Relaxed structures from a DFT study of interstitial H in amorphous InGaZnO4

They can include metastable forms and reference structures, such as a clean host or a free molecule. Learned potentials proposed many of the starting structures, and made any amorphous part.

A periodic cell (24 Ga, 1 H, 24 In, 96 O and 24 Zn atoms, charge -1), relaxed in r2SCAN:
169
Lattice="12.9229 0 0 0 12.9229 0 0 0 12.9229" pbc="T T T"
O 5.91 0.788 0.064
Ga 11.309 1.954 0.072
O 9.867 3.111 0.086
Ga 7.069 5.029 0.216
O 8.56 8.377 0.201
Ga 12.619 10.894 0.264
In 3.868 0.468 0.633
O 1.602 4 0.679
O 8.899 5.521 0.654
O 10.786 0.224 0.815
O 11.249 9.842 0.763
O 6.377 10.417 0.839
Ga 9.698 7.171 1.062
Ga 3.376 4.2 1.207
In 6.781 8.388 1.226
O 4.697 8.118 1.292
O 3.407 11.066 1.293
Ga 0.242 0.739 1.686
O 12.123 2.338 1.729
O 6.987 3.841 1.712
O 0.339 11.81 1.666
O 7.983 12.624 1.705
O 2.129 0.884 1.941
Zn 6.635 1.07 1.856
Ga 1.78 6.96 1.854
In 9.207 3.884 2.012
In 12.856 4.366 1.974
Ga 5.164 11.042 2.015
O 3.224 5.861 2.205
Ga 9.672 12.873 2.269
O 4.992 12.824 2.434
Zn 2.13 11.791 2.538
Zn 10.973 9.56 2.643
O 10.401 7.668 2.652
O 2.252 8.541 2.7
O 3.678 3.302 2.804
O 0.38 6.291 2.837
O 7.203 7.156 2.786
O 10.983 4.489 2.969
Ga 4.074 8.398 2.967
O 9.595 1.528 3.319
O 10.408 11.491 3.267
O 4.998 9.934 3.444
O 12.809 0.75 3.625
Ga 6.749 3.684 3.611
O 6.527 1.825 3.674
In 2.126 2.178 3.74
Zn 3.844 5.019 3.85
Zn 11.092 6.307 3.842
In 11.478 2.386 3.876
O 0.526 3.473 3.887
O 8.482 4.259 3.962
O 12.303 9.734 4.125
Zn 1.344 9.373 4.214
Zn 5.067 0.6 4.304
Ga 6.347 6.681 4.29
O 1.681 11.282 4.279
O 5.697 4.942 4.36
O 4.611 7.445 4.43
In 12.421 11.878 4.537
Zn 8.174 1.269 4.742
O 8.026 9.768 4.659
Zn 0.977 6.311 4.764
Zn 9.238 11.242 4.805
O 3.283 1.009 4.876
Zn 6.079 10.198 5.007
O 2.734 5.53 5.377
O 12.221 5.688 5.49
O 10.295 7.564 5.451
O 5.061 11.992 5.53
O 1.54 8.02 5.606
Ga 8.605 8.329 5.637
Zn 9.246 3.912 5.709
Zn 11.608 8.934 5.699
O 8.104 12.527 5.808
O 11.078 2.9 5.875
O 7.178 7.167 5.855
Zn 3.407 7.395 5.921
In 2.756 12.227 5.95
O 7.831 2.643 6.023
Zn 12.859 3.895 5.957
O 10.838 11.746 6.029
O 1.727 3.039 6.36
O 0.633 12.77 6.38
Ga 2.853 4.414 6.836
Zn 10.942 6.196 6.866
O 5.909 9.837 6.915
O 2.53 10.416 6.914
Zn 6.414 12.014 6.904
O 4.53 3.846 7.321
Zn 1.245 9.068 7.294
O 12.3 9.616 7.327
O 8.67 8.836 7.431
O 9.741 4.767 7.455
In 9.324 12.373 7.569
In 0.991 1.59 7.724
O 4.092 7.77 7.708
Zn 4.154 9.894 7.68
In 12.316 11.716 7.731
O 2.919 0.636 7.838
O 6.163 0.967 7.816
Ga 7.598 2.163 7.754
In 6.623 8.1 7.816
O 12.753 3.525 8.118
O 9.237 1.42 8.201
In 10.832 2.749 8.188
In 4.423 2.024 8.325
O 2.234 5.43 8.27
O 11.328 7.223 8.397
O 12.052 0.878 8.51
Zn 5.765 4.776 8.591
In 10.371 9.105 8.622
O 7.523 11.77 8.639
O 7.377 3.713 8.689
O 10.504 11.225 8.818
O 6.909 6.322 8.898
Ga 2.912 7.04 8.925
Ga 8.724 4.923 9.047
O 1.394 8.107 9.047
Zn 0.743 4.659 9.293
O 4.139 10.928 9.328
O 0.839 11.71 9.451
Ga 12.636 7.492 9.638
Ga 6.377 12.893 9.699
In 2.866 12.556 9.794
O 6.307 8.878 9.908
O 4.71 3.609 9.991
O 9.999 3.679 10.016
O 4.674 0.807 10.067
O 1.528 1.481 10.086
Zn 8.021 10.557 10.148
O 7.22 1.464 10.317
O 9.008 8.876 10.262
O 11.846 8.991 10.383
In 12.647 0.405 10.524
O 12.806 5.927 10.541
O 9.018 5.985 10.518
O 3.756 6.534 10.481
Zn 0.319 10.258 10.548
Ga 5.161 10.131 10.617
In 7.532 7.384 10.813
O 1.864 4.314 10.97
Ga 3.685 4.741 10.95
O 6.38 11.494 11.038
O 10.795 1.23 11.224
In 8.813 2.373 11.23
In 5.625 2.296 11.519
O 11.866 11.67 11.642
In 10.501 5.229 11.77
O 3.968 9.309 11.768
O 7.159 3.727 11.853
O 9.056 11.068 11.855
O 2.945 12.293 11.911
In 1.758 2.443 11.991
In 10.251 9.157 11.967
Ga 10.128 12.522 12.056
H 8.65 0.594 12.227
Ga 0.817 5.472 12.162
O 1.102 10.017 12.323
O 6.399 6.703 12.494
In 4.069 7.213 12.497
Ga 2.83 10.544 12.539
O 0.187 1.249 12.594
O 10.886 7.16 12.551
O 3.7 2.415 12.696
O 4.265 5.027 12.693
O 12.219 4.613 12.8
O 1.805 6.864 12.912
Zn 7.349 11.886 12.856

A periodic cell (24 Ga, 1 H, 24 In, 96 O and 24 Zn atoms, charge -1), relaxed in HSE06:
169
Lattice="12.9229 0 0 0 12.9229 0 0 0 12.9229" pbc="T T T"
O 1.793 6.869 0.003
O 5.878 0.855 0.064
Ga 11.306 1.943 0.07
O 9.88 3.12 0.095
Ga 7.107 5.047 0.208
Ga 12.637 10.878 0.241
O 8.633 8.483 0.381
In 3.868 0.498 0.622
O 1.592 4.018 0.675
O 8.934 5.542 0.661
O 11.278 9.829 0.747
O 10.783 0.218 0.806
O 6.354 10.387 0.845
Ga 9.729 7.195 1.104
Ga 3.367 4.218 1.192
In 6.788 8.366 1.221
O 4.711 8.08 1.284
O 3.391 11.049 1.295
O 0.361 11.815 1.617
Ga 0.239 0.731 1.673
O 12.127 2.33 1.718
O 7.026 3.881 1.71
O 7.995 12.612 1.668
Zn 6.64 1.041 1.84
O 2.126 0.893 1.931
Ga 1.774 6.948 1.865
In 9.222 3.907 2.011
In 12.858 4.349 1.971
Ga 5.14 11.025 2.003
O 3.221 5.861 2.206
Ga 9.676 12.854 2.26
O 4.984 12.811 2.407
Zn 2.123 11.803 2.531
Zn 10.982 9.566 2.633
O 10.474 7.65 2.679
O 2.259 8.524 2.703
O 3.675 3.315 2.784
O 0.394 6.258 2.85
O 7.198 7.158 2.794
O 10.998 4.463 2.969
Ga 4.081 8.378 2.954
O 9.603 1.488 3.325
O 10.382 11.467 3.256
O 4.991 9.919 3.433
O 12.764 0.708 3.593
Ga 6.772 3.68 3.598
O 6.53 1.824 3.652
In 2.148 2.185 3.701
Zn 3.863 5.025 3.846
In 11.477 2.356 3.857
O 0.528 3.428 3.871
Zn 11.142 6.285 3.852
O 8.508 4.222 3.961
O 12.304 9.753 4.135
Zn 1.343 9.38 4.203
Zn 5.052 0.601 4.279
O 5.719 4.932 4.347
Ga 6.35 6.677 4.291
O 1.675 11.293 4.274
O 4.608 7.424 4.417
In 12.421 11.876 4.559
Zn 8.17 1.264 4.738
O 8.022 9.765 4.699
Zn 0.991 6.307 4.782
Zn 9.233 11.24 4.804
O 3.263 1.007 4.854
Zn 6.067 10.209 5.001
O 2.745 5.516 5.384
O 12.232 5.676 5.503
O 10.29 7.58 5.488
O 5.059 12.008 5.518
O 1.542 8.026 5.598
Zn 9.275 3.865 5.712
Ga 8.599 8.328 5.671
Zn 11.596 8.962 5.707
O 8.107 12.523 5.817
O 11.1 2.859 5.855
Zn 12.856 3.866 5.941
O 7.16 7.18 5.86
Zn 3.405 7.394 5.912
In 2.741 12.238 5.938
O 7.835 2.634 6.021
O 10.84 11.743 6.03
O 1.718 3.042 6.382
O 0.625 12.77 6.389
Ga 2.848 4.408 6.845
Zn 10.948 6.203 6.876
O 5.877 9.859 6.913
O 2.524 10.442 6.901
Zn 6.403 12.04 6.903
O 4.513 3.827 7.339
Zn 1.245 9.081 7.284
O 12.303 9.629 7.336
O 9.802 4.72 7.462
O 8.642 8.824 7.468
In 9.308 12.362 7.57
In 0.995 1.58 7.725
O 4.045 7.8 7.706
Zn 4.128 9.918 7.703
In 12.307 11.713 7.735
O 2.917 0.648 7.845
O 6.166 0.985 7.818
Ga 7.603 2.168 7.753
In 6.577 8.131 7.792
O 12.757 3.492 8.141
O 9.244 1.412 8.171
In 10.86 2.696 8.184
In 4.427 2.017 8.329
O 2.236 5.434 8.271
O 11.314 7.24 8.406
O 12.067 0.86 8.52
O 7.399 3.747 8.648
Zn 5.764 4.774 8.588
In 10.343 9.096 8.651
O 7.512 11.786 8.653
O 10.486 11.208 8.794
O 6.755 6.394 8.899
Ga 2.89 7.051 8.927
O 1.374 8.115 9.041
Ga 8.83 4.807 9.069
Zn 0.741 4.662 9.29
O 4.108 10.935 9.358
O 0.839 11.723 9.451
Ga 12.622 7.508 9.642
Ga 6.39 12.911 9.724
In 2.865 12.575 9.804
O 6.328 8.945 9.903
O 4.71 3.626 10.008
O 10.018 3.613 10.034
O 4.679 0.817 10.062
O 1.533 1.477 10.1
Zn 7.974 10.515 10.136
O 7.216 1.503 10.301
O 8.986 8.836 10.3
O 11.824 9 10.389
In 12.664 0.408 10.53
O 9.002 5.94 10.488
O 12.827 5.946 10.531
O 3.719 6.553 10.492
Zn 0.311 10.258 10.529
Ga 5.153 10.155 10.632
In 7.48 7.331 10.705
O 1.86 4.321 10.977
Ga 3.676 4.758 10.953
O 6.373 11.514 11.056
O 10.81 1.216 11.228
In 8.809 2.346 11.273
In 5.625 2.325 11.514
O 11.885 11.677 11.635
In 10.465 5.241 11.817
O 3.974 9.321 11.781
O 9.067 11.078 11.83
O 7.176 3.731 11.863
O 2.965 12.308 11.92
In 1.751 2.46 11.988
In 10.221 9.152 11.989
Ga 10.156 12.511 12.043
H 8.662 0.619 12.221
Ga 0.805 5.488 12.156
O 1.118 10.021 12.292
O 6.471 6.723 12.474
In 4.025 7.234 12.495
O 10.854 7.168 12.542
Ga 2.832 10.561 12.536
O 0.19 1.27 12.586
O 3.68 2.445 12.691
O 4.257 5.064 12.688
O 12.207 4.655 12.809
Zn 7.39 11.793 12.868

A periodic cell (24 Ga, 1 H, 24 In, 96 O and 24 Zn atoms, charge -1), relaxed in r2SCAN:
169
Lattice="12.9229 0 0 0 12.9229 0 0 0 12.9229" pbc="T T T"
O 5.988 0.722 0.146
O 8.537 8.286 0.157
Ga 6.86 4.989 0.259
Ga 12.693 10.845 0.283
O 10.558 0.331 0.721
In 3.945 0.468 0.682
O 11.298 9.794 0.729
O 1.758 3.948 0.799
H 8.682 3.015 0.852
O 6.318 10.338 0.862
O 8.521 5.453 1.086
Ga 9.578 6.983 1.055
Ga 3.651 4.184 1.206
In 6.765 8.323 1.223
O 4.698 8.032 1.31
O 3.328 10.865 1.379
O 5.72 4.154 1.504
O 0.289 11.889 1.643
Ga 0.19 0.83 1.658
Zn 7.009 1.244 1.733
O 11.95 2.351 1.704
O 8.328 2.745 1.72
O 7.97 12.5 1.742
O 2.096 0.961 1.886
Ga 1.795 6.888 1.851
In 12.822 4.336 1.969
Ga 5.101 10.955 2.039
O 3.242 5.801 2.209
Ga 9.656 12.817 2.286
Zn 2.13 11.885 2.504
O 4.858 12.71 2.453
O 10.38 7.586 2.581
Zn 10.946 9.465 2.619
O 2.248 8.45 2.725
In 8.786 4.469 2.949
O 0.375 6.271 2.853
O 7.247 7.249 2.888
O 3.781 3.284 3.007
Ga 4.064 8.368 2.964
O 10.926 4.495 3.079
Ga 5.68 3.433 3.221
O 10.403 11.373 3.196
O 4.974 9.878 3.506
O 12.821 0.795 3.598
O 6.42 1.794 3.611
O 9.702 1.149 3.673
In 2.099 2.16 3.812
O 0.53 3.475 3.828
Zn 11.229 6.369 3.825
In 11.382 2.4 3.876
Zn 3.797 5.263 3.94
O 12.323 9.727 4.06
Zn 1.328 9.377 4.154
O 1.68 11.283 4.229
Zn 5.067 0.466 4.26
Ga 6.346 6.622 4.292
O 5.716 4.864 4.373
O 4.589 7.339 4.404
In 12.416 11.883 4.423
Zn 8.108 1.369 4.745
O 7.997 9.79 4.723
Zn 9.187 11.295 4.729
O 3.277 0.907 4.834
Zn 0.987 6.387 4.792
Zn 6.075 10.185 5.042
O 10.343 7.754 5.415
O 2.718 5.579 5.488
O 12.259 5.717 5.508
Zn 8.507 4.54 5.554
O 1.605 8.066 5.577
O 5.091 11.966 5.592
Ga 8.596 8.329 5.653
Zn 11.427 9.335 5.715
O 8.114 12.567 5.837
O 11.45 2.671 5.935
Zn 0.046 3.918 5.851
O 7.211 7.08 5.861
Zn 3.435 7.457 5.942
In 2.754 12.159 5.926
O 7.797 2.81 5.964
O 10.868 11.471 5.982
O 1.855 3.009 6.219
O 0.634 12.715 6.344
Ga 2.943 4.361 6.847
Zn 10.921 6.329 6.764
O 5.924 9.798 6.95
O 2.537 10.393 6.936
Zn 6.456 12.005 6.946
O 9.45 5.107 7.141
O 4.631 3.792 7.331
Zn 1.235 9.034 7.254
O 12.317 9.578 7.412
O 8.667 8.771 7.476
In 1.025 1.567 7.559
In 9.35 12.308 7.557
Ga 7.696 2.199 7.651
O 4.146 7.763 7.707
Zn 4.17 9.903 7.703
In 6.622 8.05 7.845
In 12.389 11.677 7.768
O 2.933 0.639 7.882
O 6.291 1.004 7.906
In 10.969 2.652 7.975
O 9.292 1.392 8.111
O 0.005 3.442 8.094
O 2.34 5.314 8.327
In 4.477 1.978 8.36
O 11.273 7.142 8.449
O 12.145 0.835 8.505
In 10.393 9.071 8.643
Zn 5.864 4.657 8.683
O 7.566 11.735 8.662
O 10.537 11.204 8.826
O 7.559 3.588 8.872
Ga 8.765 5.093 8.857
O 6.993 6.228 8.857
Ga 2.941 6.994 8.871
O 1.398 8.015 8.977
Zn 0.798 4.571 9.324
O 4.133 10.908 9.358
O 0.88 11.701 9.488
O 10.222 3.812 9.593
Ga 12.658 7.436 9.599
Ga 6.502 12.884 9.763
O 6.349 8.799 9.921
In 2.91 12.569 9.875
O 4.778 3.545 10.002
O 4.802 0.784 10.109
Zn 8.046 10.531 10.195
O 1.64 1.42 10.278
O 9.063 8.872 10.318
O 3.799 6.531 10.404
O 11.893 8.922 10.42
In 12.682 0.456 10.534
O 9.04 5.882 10.515
O 12.818 5.873 10.549
Zn 0.339 10.235 10.548
Ga 5.188 10.076 10.598
O 7.461 1.198 10.717
In 8.848 2.677 10.775
Ga 3.695 4.729 10.839
In 7.61 7.339 10.876
O 1.889 4.262 10.987
O 6.395 11.422 11.046
O 10.626 1.096 11.125
In 10.783 5.185 11.508
In 5.71 2.231 11.603
O 11.968 11.655 11.656
O 3.997 9.27 11.755
O 7.151 3.719 11.886
O 8.994 11.165 11.896
In 10.299 9.023 12.014
O 3.066 12.251 11.994
Ga 10.266 12.404 11.988
In 1.805 2.439 12.15
Ga 0.963 5.439 12.2
O 1.148 9.989 12.316
O 10.005 3.362 12.418
In 4.084 7.212 12.443
O 6.361 6.707 12.462
O 0.057 1.35 12.572
O 4.163 5.093 12.557
O 10.773 6.991 12.563
Ga 2.88 10.492 12.573
O 3.809 2.413 12.768
O 12.368 4.664 12.844
Ga 11.158 2.029 12.916
O 1.834 6.896 12.912
Zn 7.272 11.819 12.912

A periodic cell (24 Ga, 1 H, 24 In, 96 O and 24 Zn atoms, charge -1), relaxed in HSE06:
169
Lattice="12.9229 0 0 0 12.9229 0 0 0 12.9229" pbc="T T T"
O 1.844 6.892 0.004
Zn 7.287 11.778 0.004
O 5.983 0.782 0.154
Ga 6.902 5.013 0.256
Ga 12.713 10.834 0.258
O 8.62 8.446 0.41
O 10.564 0.324 0.714
In 3.956 0.516 0.652
O 11.334 9.786 0.721
H 8.732 3.048 0.821
O 1.762 3.965 0.797
O 6.269 10.346 0.86
O 8.551 5.473 1.102
Ga 9.575 7.028 1.136
Ga 3.669 4.2 1.195
In 6.77 8.349 1.238
O 4.72 7.992 1.303
O 3.26 10.725 1.402
O 5.752 4.168 1.487
O 0.325 11.896 1.589
Ga 0.178 0.819 1.65
Zn 7.072 1.284 1.687
O 11.952 2.344 1.694
O 8.38 2.769 1.682
O 7.982 12.515 1.716
O 2.08 0.989 1.868
Ga 1.806 6.856 1.862
In 12.832 4.309 1.976
Ga 5.021 10.919 2.018
O 3.262 5.788 2.217
Ga 9.667 12.799 2.277
O 4.707 12.663 2.429
Zn 2.151 11.896 2.476
O 10.459 7.565 2.633
Zn 10.973 9.465 2.615
O 2.259 8.39 2.769
In 8.817 4.459 2.939
O 0.405 6.222 2.868
O 7.24 7.251 2.887
O 3.807 3.282 2.981
Ga 4.076 8.329 2.954
O 10.948 4.449 3.098
Ga 5.702 3.438 3.195
O 10.391 11.359 3.191
O 4.983 9.842 3.486
O 12.767 0.753 3.57
O 9.688 1.146 3.649
O 6.412 1.778 3.56
In 2.135 2.164 3.761
O 0.54 3.421 3.813
Zn 11.289 6.32 3.826
In 11.38 2.365 3.872
Zn 3.826 5.261 3.951
O 12.339 9.749 4.079
Zn 5.039 0.466 4.213
Zn 1.346 9.39 4.154
O 1.69 11.302 4.214
Ga 6.364 6.618 4.294
O 5.745 4.853 4.36
O 4.601 7.315 4.404
In 12.429 11.876 4.448
Zn 8.096 1.348 4.73
Zn 9.189 11.289 4.726
O 3.263 0.93 4.842
Zn 1.007 6.4 4.813
O 7.994 9.793 4.755
Zn 6.065 10.189 5.029
Zn 8.508 4.503 5.544
O 2.731 5.571 5.492
O 12.277 5.715 5.52
O 10.336 7.794 5.465
O 1.613 8.08 5.593
O 5.084 11.978 5.557
Ga 8.593 8.344 5.691
Zn 11.436 9.356 5.734
Zn 0.042 3.898 5.822
O 8.109 12.555 5.838
O 11.457 2.653 5.93
O 7.193 7.112 5.867
Zn 3.44 7.455 5.938
In 2.747 12.167 5.905
O 7.788 2.781 5.953
O 10.872 11.48 5.985
O 1.834 3.025 6.239
O 0.63 12.711 6.349
Zn 10.918 6.35 6.759
Ga 2.922 4.367 6.864
O 5.892 9.815 6.941
O 2.535 10.421 6.927
Zn 6.437 12.022 6.933
O 9.437 5.134 7.109
Zn 1.24 9.051 7.267
O 4.598 3.786 7.356
O 12.325 9.599 7.433
In 1.026 1.559 7.541
O 8.638 8.78 7.517
Ga 7.694 2.178 7.641
In 9.326 12.28 7.554
O 4.111 7.779 7.716
Zn 4.149 9.922 7.725
In 6.589 8.072 7.819
In 12.38 11.678 7.779
O 2.922 0.666 7.911
O 6.276 1.006 7.907
In 10.986 2.588 7.967
O 9.291 1.362 8.071
O 0.002 3.388 8.14
O 2.311 5.331 8.33
In 4.475 1.979 8.375
O 11.272 7.163 8.446
O 12.161 0.809 8.517
Zn 5.862 4.653 8.672
In 10.364 9.058 8.68
O 7.548 11.742 8.668
O 7.546 3.593 8.825
Ga 8.81 5.031 8.828
O 6.956 6.251 8.843
O 10.511 11.181 8.807
Ga 2.918 7.002 8.882
O 1.378 8.019 8.998
Zn 0.778 4.574 9.33
O 4.116 10.924 9.382
O 10.195 3.752 9.54
O 0.88 11.71 9.491
Ga 12.636 7.446 9.616
Ga 6.502 12.891 9.776
O 6.328 8.816 9.889
In 2.91 12.582 9.901
O 4.777 3.558 10.017
O 4.807 0.796 10.117
Zn 8.026 10.514 10.19
O 1.659 1.397 10.338
O 3.784 6.533 10.407
O 9.019 8.835 10.364
O 11.853 8.922 10.433
In 12.699 0.458 10.542
O 9.059 5.856 10.465
Zn 0.313 10.23 10.525
O 12.79 5.877 10.561
Ga 5.185 10.087 10.6
O 7.455 1.23 10.699
In 7.558 7.269 10.736
In 8.866 2.67 10.777
Ga 3.688 4.736 10.852
O 1.882 4.278 11
O 10.625 1.092 11.126
O 6.397 11.425 11.053
In 5.726 2.264 11.597
In 10.76 5.222 11.563
O 11.979 11.669 11.65
O 4.007 9.265 11.754
O 7.177 3.737 11.881
O 9.009 11.164 11.881
O 3.115 12.235 12.025
Ga 10.281 12.399 11.983
In 10.244 9.036 12.057
In 1.796 2.461 12.166
Ga 0.954 5.456 12.206
O 1.155 9.992 12.271
O 10.034 3.368 12.391
O 6.447 6.739 12.436
In 4.089 7.224 12.434
O 0.05 1.377 12.559
O 4.188 5.122 12.555
O 10.691 7.011 12.577
Ga 2.88 10.476 12.572
O 3.805 2.448 12.755
Ga 11.16 2.019 12.91
O 12.361 4.725 12.884

A periodic cell (24 Ga, 24 In, 96 O and 24 Zn atoms), relaxed in r2SCAN:
168
Lattice="12.9229 0 0 0 12.9229 0 0 0 12.9229" pbc="T T T"
O 1.786 6.894 0.023
O 5.947 0.603 0.115
O 8.488 8.352 0.118
Ga 6.766 5.029 0.231
Ga 12.729 10.857 0.294
In 3.911 0.412 0.697
O 10.66 0.331 0.781
O 1.76 3.964 0.783
O 11.302 9.848 0.763
O 6.261 10.422 0.806
O 8.491 5.448 0.958
In 6.645 8.421 1.117
Ga 9.417 7.04 1.17
Ga 3.645 4.281 1.253
O 4.603 8.063 1.282
O 3.365 11.045 1.36
O 5.567 4.483 1.511
Ga 0.21 0.819 1.703
O 11.998 2.377 1.714
O 0.324 11.882 1.659
O 8.022 12.478 1.731
In 9.312 3.707 1.797
O 2.115 0.957 1.938
Zn 6.772 0.977 1.939
Ga 1.768 6.921 1.883
O 7.524 2.83 1.979
In 12.874 4.334 1.99
Ga 5.12 10.998 2.079
O 3.165 5.815 2.329
Ga 9.673 12.875 2.306
O 5.007 12.772 2.492
O 10.342 7.636 2.624
Zn 10.956 9.504 2.645
Zn 2.104 11.878 2.579
O 7.373 7.383 2.693
O 2.253 8.478 2.756
O 0.321 6.278 2.86
O 3.899 3.279 2.987
Ga 6.017 3.408 3.014
Ga 4.072 8.323 2.985
O 10.816 4.433 3.052
O 10.409 11.47 3.27
O 9.63 1.49 3.421
O 4.998 9.856 3.491
O 12.767 0.756 3.603
In 2.222 2.226 3.788
O 0.568 3.466 3.836
Zn 11.206 6.366 3.804
O 6.31 1.75 3.91
Zn 4.019 5.132 3.938
In 11.462 2.397 3.953
Ga 6.507 6.582 4.022
O 12.308 9.726 4.086
O 6.015 4.818 4.242
Zn 1.317 9.339 4.214
O 1.659 11.241 4.281
Zn 5.009 0.45 4.387
O 4.759 7.285 4.362
In 12.413 11.873 4.491
Zn 8.1 1.572 4.69
O 3.193 0.825 4.839
Zn 1.045 6.302 4.776
O 8.032 9.739 4.812
Zn 9.163 11.287 4.758
Zn 6.081 10.138 5.066
O 2.82 5.511 5.42
O 12.269 5.66 5.468
O 7.59 6.719 5.546
O 10.432 7.695 5.461
O 1.657 7.985 5.588
Ga 8.677 8.253 5.668
Zn 11.458 9.309 5.747
O 5.096 11.882 5.662
O 8.2 12.726 5.761
Zn 0.081 3.906 5.895
Zn 3.528 7.373 5.885
O 11.574 2.552 6
O 7.94 3.057 5.982
O 10.842 11.453 6.032
In 2.684 12.131 5.992
Zn 8.055 4.935 6.096
O 1.848 2.991 6.256
O 0.574 12.67 6.373
Ga 2.946 4.352 6.844
Zn 11.009 6.27 6.809
Zn 6.529 12.244 6.839
O 5.922 9.56 6.883
O 2.53 10.349 6.962
O 4.625 3.755 7.305
O 9.658 4.921 7.342
Zn 1.242 8.978 7.252
In 0.929 1.562 7.546
O 8.666 8.559 7.507
O 12.321 9.561 7.45
In 9.422 12.41 7.513
Ga 7.735 2.289 7.621
Zn 4.204 9.857 7.641
O 4.139 7.69 7.679
O 6.317 1.113 7.823
In 12.366 11.652 7.836
O 2.882 0.613 7.856
In 10.892 2.844 7.996
In 6.618 7.986 7.953
O 9.321 1.476 8.092
O 12.873 3.483 8.122
In 4.437 1.948 8.319
O 2.292 5.303 8.297
O 7.051 6.025 8.427
O 12.103 0.824 8.543
O 11.3 7.125 8.485
O 7.596 11.812 8.549
In 10.395 9.036 8.643
Zn 5.856 4.558 8.694
Ga 2.923 6.972 8.838
O 10.453 11.18 8.841
O 7.608 3.548 8.98
Ga 8.757 5.099 8.968
O 1.401 8.014 9
O 4.179 10.868 9.302
Zn 0.771 4.585 9.352
O 0.888 11.667 9.497
Ga 12.679 7.431 9.64
Ga 6.524 12.876 9.72
In 2.925 12.522 9.828
O 10.229 3.838 9.868
O 4.826 0.744 10.037
O 4.748 3.509 9.993
O 6.296 8.625 9.962
Zn 8.266 10.735 10.142
O 1.666 1.412 10.246
O 9.103 8.981 10.345
O 3.782 6.516 10.366
In 12.724 0.453 10.534
O 11.914 8.917 10.46
Ga 5.235 10.042 10.545
O 12.8 5.88 10.606
O 8.963 5.982 10.562
Zn 0.396 10.201 10.577
O 7.469 1.151 10.748
Ga 3.67 4.72 10.809
In 8.797 2.679 10.918
O 6.478 11.365 10.935
O 1.863 4.245 10.979
In 7.708 7.522 11.093
O 10.661 1.157 11.201
In 5.691 2.163 11.616
In 10.759 5.25 11.553
O 4.025 9.299 11.745
O 11.998 11.667 11.667
O 7.091 3.708 11.9
O 9.01 11.26 11.918
O 3.043 12.253 11.937
In 1.865 2.419 12.122
In 10.366 9.022 12.051
Ga 10.322 12.436 12.055
Ga 0.967 5.393 12.247
In 4.023 7.229 12.394
O 1.183 9.971 12.356
O 4.054 5.121 12.527
O 6.295 6.758 12.453
O 0.137 1.328 12.589
Ga 2.915 10.517 12.57
O 9.96 3.297 12.708
O 10.683 7.002 12.673
O 3.835 2.364 12.768
Zn 7.261 11.881 12.85
Ga 11.278 2 12.9
O 12.326 4.636 12.865
